Relaxed surfaces of WRuOs (Cmcm)

Miller indices refer to the conventional cell with roughly a = 5.5 Å, b = 9.5 Å, c = 13.2 Å. A slab's termination, or an adsorbate's site, needn't be the most stable one. Unless it was free, the lattice is the bulk crystal's, which may come from another functional.

A (001) slab (8 Os, 8 Ru and 8 W atoms), relaxed in r2SCAN:
24
Lattice="5.5002 0 0 -2.7254 4.7775 0 0 0 25.9063" pbc="T T F"
Os 1.363 0.797 7.517
Ru 4.099 0.814 7.517
Os 2.758 3.199 7.517
W 0.039 3.172 7.552
Ru -0.048 1.621 9.603
W 2.761 1.591 9.616
W -1.395 4.005 9.592
Ru 1.342 4.016 9.603
Os 1.367 0.799 11.854
Ru 4.131 0.795 11.859
Os 2.758 3.194 11.854
W 0.033 3.176 11.974
W 2.742 1.602 13.932
Ru -1.356 3.982 14.048
Os 0.017 1.584 14.052
Os 1.408 3.978 14.052
Ru 1.432 0.761 16.303
W 4.169 0.773 16.315
W 0.014 3.187 16.291
Ru 2.823 3.156 16.303
Os 0.017 1.579 18.39
W 2.736 1.606 18.354
Ru -1.324 3.964 18.39
Os 1.412 3.981 18.39

A (110) slab (24 Os, 24 Ru and 24 W atoms), relaxed in r2SCAN:
72
Lattice="5.5002 0 0 0 13.219 0 0 0 27.5565" pbc="T T F"
W 1.489 9.914 7.449
Ru 4.291 9.914 7.429
Ru 1.386 1.072 7.534
Ru 1.386 5.537 7.534
Os 4.084 1.104 7.56
Os 4.084 5.505 7.56
Ru 2.682 3.305 8.2
W 5.459 3.305 8.234
Os 2.667 7.75 8.17
Os 2.667 12.078 8.17
W 5.427 7.657 8.285
W 5.427 12.172 8.285
W 2.783 1.022 9.786
Os 0.022 1.141 9.807
Os 0.022 5.468 9.807
W 2.783 5.587 9.786
Ru 0.086 9.914 9.76
W 2.725 9.914 9.821
W 1.365 3.305 10.584
Ru 4.068 3.305 10.607
Ru 1.373 7.708 10.58
Os 4.133 7.732 10.574
Ru 1.373 12.121 10.58
Os 4.133 12.097 10.574
Os 1.357 1.114 12.205
Ru 4.133 1.095 12.196
Os 1.357 5.496 12.205
Ru 4.133 5.514 12.196
Ru 1.446 9.914 12.151
W 4.173 9.914 12.182
W 2.756 3.305 12.963
Ru 5.436 3.305 12.999
W 2.726 7.625 13.014
Os 5.499 7.739 12.956
Os 5.499 12.089 12.956
W 2.726 12.203 13.014
W 0.049 1.016 14.542
W 0.049 5.594 14.542
Os 2.776 1.13 14.6
Os 2.776 5.48 14.6
W 0.019 9.914 14.593
Ru 2.839 9.914 14.557
Ru 1.329 3.305 15.406
W 4.102 3.305 15.375
Os 1.418 7.723 15.351
Ru 4.142 7.705 15.361
Os 1.418 12.105 15.351
Ru 4.142 12.124 15.361
Ru 4.207 9.914 16.949
Ru 1.402 1.098 16.976
Os 4.142 1.122 16.982
Ru 1.402 5.511 16.976
Os 4.142 5.487 16.982
W 1.41 9.914 16.972
W 0.05 3.305 17.736
Os 2.753 7.751 17.75
Os 2.753 12.078 17.75
Ru 2.689 3.305 17.797
W 5.492 7.632 17.77
W 5.492 12.197 17.77
W 2.848 1.047 19.272
W 2.848 5.562 19.272
W 2.816 9.914 19.323
Os 0.108 1.141 19.386
Os 0.108 5.469 19.386
Ru 0.093 9.914 19.357
Ru 1.389 7.682 20.023
Os 4.191 7.714 19.997
Ru 1.389 12.147 20.023
Os 4.191 12.115 19.997
W 1.286 3.305 20.107
Ru 3.984 3.305 20.128

A (010) slab (24 Os, 24 Ru and 24 W atoms), relaxed in r2SCAN:
72
Lattice="5.5249 0 0 0 13.219 0 0 0 27.4367" pbc="T T F"
Ru 1.38 3.305 7.525
Ru 4.145 3.305 7.525
Os 1.36 7.736 7.486
Os 4.165 7.736 7.486
Os 1.36 12.092 7.486
Os 4.165 12.092 7.486
W 0 9.914 8.084
W 2.762 1.029 8.222
Ru 0 1.073 8.171
Ru 0 5.537 8.171
W 2.762 5.581 8.222
W 2.762 9.914 8.233
W 0 3.305 9.72
W 2.762 3.305 9.752
W 0 7.666 9.781
Ru 2.762 7.705 9.76
Ru 2.762 12.123 9.76
W 0 12.163 9.781
Os 1.383 1.119 10.536
Os 4.142 1.119 10.536
Os 1.383 5.49 10.536
Os 4.142 5.49 10.536
Ru 1.38 9.914 10.484
Ru 4.145 9.914 10.484
Os 1.392 7.727 12.144
Os 4.133 7.727 12.144
Os 1.392 12.102 12.144
Os 4.133 12.102 12.144
Ru 1.38 3.305 12.194
Ru 4.145 3.305 12.194
W 0 1.018 12.906
Ru 2.762 1.092 12.908
Ru 2.762 5.517 12.908
W 0 5.591 12.906
W 2.762 9.914 12.88
W 0 9.914 12.972
W 2.762 3.305 14.465
W 2.762 7.628 14.53
Ru 0 7.702 14.529
Ru 0 12.127 14.529
W 2.762 12.201 14.53
W 0 3.305 14.557
Ru 1.382 9.914 15.243
Ru 4.143 9.914 15.243
Os 1.371 1.117 15.293
Os 4.154 1.117 15.293
Os 1.371 5.492 15.293
Os 4.154 5.492 15.293
Os 1.379 7.729 16.901
Os 4.146 7.729 16.901
Os 1.379 12.1 16.901
Os 4.146 12.1 16.901
Ru 1.382 3.305 16.953
Ru 4.142 3.305 16.953
Ru 0 1.096 17.677
W 2.762 1.056 17.656
Ru 0 5.514 17.677
W 2.762 5.553 17.656
W 0 9.914 17.685
W 2.762 9.914 17.716
W 0 3.305 19.204
W 0 7.639 19.214
W 0 12.19 19.214
Ru 2.762 7.682 19.266
Ru 2.762 12.146 19.266
W 2.762 3.305 19.352
Ru 1.383 9.914 19.911
Ru 4.142 9.914 19.911
Os 1.402 1.127 19.95
Os 4.122 1.127 19.95
Os 1.402 5.483 19.95
Os 4.122 5.483 19.95

A (111) slab (24 Os, 24 Ru and 24 W atoms), relaxed in r2SCAN:
72
Lattice="5.5002 0 0 2.7254 14.0558 0 0 0 27.4996" pbc="T T F"
Ru 5.221 5.639 7.491
W 2.561 5.911 7.546
Ru 4.058 8.102 7.525
Os 6.731 8.077 7.536
Os 1.204 0.808 8.224
Ru 4.108 1.029 8.217
W 5.612 3.193 8.176
Os 2.729 3.267 8.18
Os 5.408 10.027 8.844
W 4.298 12.344 8.806
Ru 7.03 12.33 8.78
W 2.656 9.881 8.897
W 5.467 7.381 9.641
Ru 1.275 4.99 9.714
W 4.038 4.976 9.701
Os 2.714 7.285 9.655
Os 2.755 0.02 10.34
W 5.468 0.111 10.424
Ru 1.351 2.366 10.356
Os 4.123 2.388 10.367
Ru 2.803 11.53 11.032
Ru 4.1 9.156 11.092
Os 6.85 9.18 11.09
W 5.448 11.492 11.132
Ru 2.656 4.16 11.915
W 5.49 4.214 11.925
Ru 1.35 6.533 11.916
Os 4.083 6.518 11.906
W 2.772 1.516 12.612
Os 5.492 1.596 12.642
Ru 4.097 13.295 12.619
Os 6.858 13.271 12.615
Os 2.729 8.365 13.342
Ru 4.172 10.706 13.315
W 6.926 10.699 13.31
W 5.458 8.279 13.376
W 2.767 5.777 14.123
Ru 4.054 3.35 14.184
W 1.3 3.357 14.189
Os 5.497 5.691 14.157
Os 1.368 0.785 14.885
Ru 4.128 0.761 14.88
Os 2.734 12.46 14.858
W 5.454 12.539 14.888
Os 4.143 7.538 15.594
Ru 6.876 7.523 15.584
W 2.736 9.842 15.575
Ru 5.57 9.896 15.585
W 2.778 2.563 16.368
Os 1.376 4.876 16.41
Ru 4.126 4.899 16.408
Ru 5.423 2.526 16.467
Os 4.103 11.668 17.132
Ru 6.874 11.69 17.144
W 2.758 13.945 17.075
Os 5.47 14.036 17.16
Os 5.511 6.771 17.845
W 4.187 9.08 17.799
Ru 6.951 9.066 17.786
W 2.759 6.675 17.858
W 5.569 4.175 18.603
Ru 1.196 1.726 18.719
W 3.928 1.711 18.694
Os 2.818 4.028 18.656
Os 5.497 10.789 19.319
W 2.613 10.863 19.323
Ru 4.117 13.027 19.283
Os 7.022 13.247 19.276
Os 1.494 5.979 19.963
Ru 4.168 5.954 19.974
W 5.664 8.144 19.954
Ru 3.004 8.417 20.008
